Relaxed point defects in RhAsNi (P4mm)

Each is one defect in a periodic cell, named by the atoms that it adds and removes. Nearby atoms may have rearranged, and its site needn't be the most stable one. Unless it was free, the lattice is the bulk crystal's, which may come from another functional.

One interstitial H atom (As16HNi16Rh16, net moment 3.1 μB), relaxed in r2SCAN with the lattice free:
49
Lattice="-0.0484 -7.2347 -6.2528 0.0643 -7.2479 6.2684 -7.1865 0.0011 6.1988" pbc="T T T"
Rh -0.13 -7.195 -4.361
Rh -2.028 -9.218 -2.329
Rh -2.035 -5.227 -2.346
As -0.009 -10.786 -1.581
As -3.666 -7.226 -1.624
As -0.026 -3.592 -1.601
Ni -1.806 -7.223 -0.234
Ni -0.013 -5.424 -0.181
Ni -0.007 -9.016 -0.105
Ni -5.429 -7.233 -0.115
Ni 0.001 -1.8 -0.123
Ni -3.648 -5.511 0.128
Ni -1.727 -3.595 0.136
Ni -1.726 -10.829 0.16
Ni -3.633 -8.942 0.151
As -1.741 -12.742 1.524
As -1.747 -8.927 1.535
As -5.55 -5.511 1.538
As -1.747 -5.504 1.475
As -1.739 -1.699 1.521
As -5.555 -8.929 1.558
Rh -0.083 -7.199 1.915
Rh 0.001 -10.862 2.279
Rh -3.619 -7.227 2.252
Rh -0.008 -3.61 2.284
As -3.602 -10.845 2.734
As -3.603 -3.606 2.701
Rh -1.955 -9.248 3.937
Rh -5.214 -5.219 3.935
Rh -2.006 -5.23 3.873
Rh -5.176 -12.481 3.954
Rh -5.215 -9.22 3.956
Rh -5.181 -2.03 3.954
Rh -7.139 -7.241 4.311
As -3.651 -7.237 4.645
H -0.932 -6.234 5.03
As -3.573 -10.844 5.189
As -3.574 -3.617 5.183
Ni -7.169 -12.616 6.06
Ni -1.803 -7.254 6.068
Ni -5.401 -7.223 6.151
Ni -5.471 -10.835 6.416
Ni -3.596 -8.949 6.426
Ni -3.603 -5.511 6.413
Ni -5.484 -3.611 6.401
As -5.511 -8.926 7.83
As -5.514 -5.504 7.81
Rh -3.555 -7.233 8.508
Rh -7.001 -7.321 10.543
